Relaxed crystal structures

LuFeO3 (P63/mmc), relaxed in r2SCAN+rVV10:
{"group": "P6_3/mmc", "cell": {"a": 3.432, "c": 11.753}, "sites": [["Lu", "2a", 0, 0, 0], ["Fe", "2c", "1/3", "2/3", 0.25], ["O", "2b", 0, 0, 0.25], ["O", "4f", "1/3", "2/3", 0.0855]]}

FeInO3 (P63/mmc), relaxed in r2SCAN+rVV10:
{"group": "P6_3/mmc", "cell": {"a": 3.323, "c": 12.176}, "sites": [["In", "2a", 0, 0, 0], ["Fe", "2c", "1/3", "2/3", 0.25], ["O", "2b", 0, 0, 0.25], ["O", "4f", "1/3", "2/3", 0.0861]]}

LuFeO3 (Pnma), relaxed in r2SCAN+rVV10:
{"group": "Pnma", "cell": {"a": 11.621, "b": 3.431, "c": 5.962}, "sites": [["Lu", "4c", 0.022, 0.25, 0.2474], ["Fe", "4c", 0.2466, 0.25, 0.5825], ["O", "4c", 0.2304, 0.25, 0.2575], ["O", "4c", 0.0818, 0.25, 0.6058], ["O", "4c", 0.4111, 0.25, 0.5565]]}

FeScO3 (Pnma), relaxed in r2SCAN+rVV10:
{"group": "Pnma", "cell": {"a": 11.543, "b": 3.305, "c": 5.758}, "sites": [["Sc", "4c", 0.0201, 0.25, 0.2457], ["Fe", "4c", 0.2458, 0.25, 0.5841], ["O", "4c", 0.2297, 0.25, 0.2576], ["O", "4c", 0.0787, 0.25, 0.6035], ["O", "4c", 0.4145, 0.25, 0.5585]]}

YFeO3 (Pnma), relaxed in r2SCAN+rVV10:
{"group": "Pnma", "cell": {"a": 11.633, "b": 3.506, "c": 6.073}, "sites": [["Y", "4c", 0.0205, 0.25, 0.2479], ["Fe", "4c", 0.2471, 0.25, 0.5802], ["O", "4c", 0.2328, 0.25, 0.2565], ["O", "4c", 0.0835, 0.25, 0.6039], ["O", "4c", 0.4105, 0.25, 0.5598]]}

BiFeO3 (R3c), relaxed in r2SCAN+rVV10:
{"group": "R3c", "cell": {"a": 5.559, "c": 13.735}, "sites": [["Bi", "6a", 0, 0, 0], ["Fe", "6a", 0, 0, 0.2241], ["O", "18b", 0.4406, 0.018, 0.9546]]}

BiFeO3 (Pcca), relaxed in r2SCAN+rVV10:
{"group": "Pcca", "cell": {"a": 6.394, "b": 6.1, "c": 8.296}, "sites": [["Bi", "4d", 0.25, 0, 0.4135], ["Fe", "4c", 0, 0.3903, 0.25], ["O", "8f", 0.9255, 0.1795, 0.413], ["O", "4e", 0.25, 0.5, 0.3104]]}

BiFeO3 (Pcca), relaxed in r2SCAN+rVV10:
{"group": "Pcca", "cell": {"a": 5.422, "b": 5.22, "c": 9.895}, "sites": [["Bi", "4e", 0.25, 0.5, 0.6113], ["Fe", "4d", 0.25, 0, 0.3607], ["O", "8f", 0.408, 0.2727, 0.4509], ["O", "4c", 0, 0.1265, 0.25]]}

FeSbO3 (Pcca), relaxed in r2SCAN+rVV10:
{"group": "Pcca", "cell": {"a": 5.296, "b": 5.182, "c": 9.872}, "sites": [["Sb", "4e", 0.25, 0.5, 0.6023], ["Fe", "4d", 0.25, 0, 0.3632], ["O", "8f", 0.4158, 0.2777, 0.4593], ["O", "4c", 0, 0.1094, 0.25]]}

FeRhO3 (R-3), relaxed in r2SCAN+rVV10:
{"group": "R-3", "cell": {"a": 5.077, "c": 27.628}, "sites": [["Rh", "6c", 0, 0, 0.076], ["Rh", "6c", 0, 0, 0.1742], ["Fe", "6c", 0, 0, 0.32], ["Fe", "6c", 0, 0, 0.4221], ["O", "18f", 0.6911, -0.0078, 0.1249], ["O", "18f", 0.301, -0.0055, 0.3745]]}
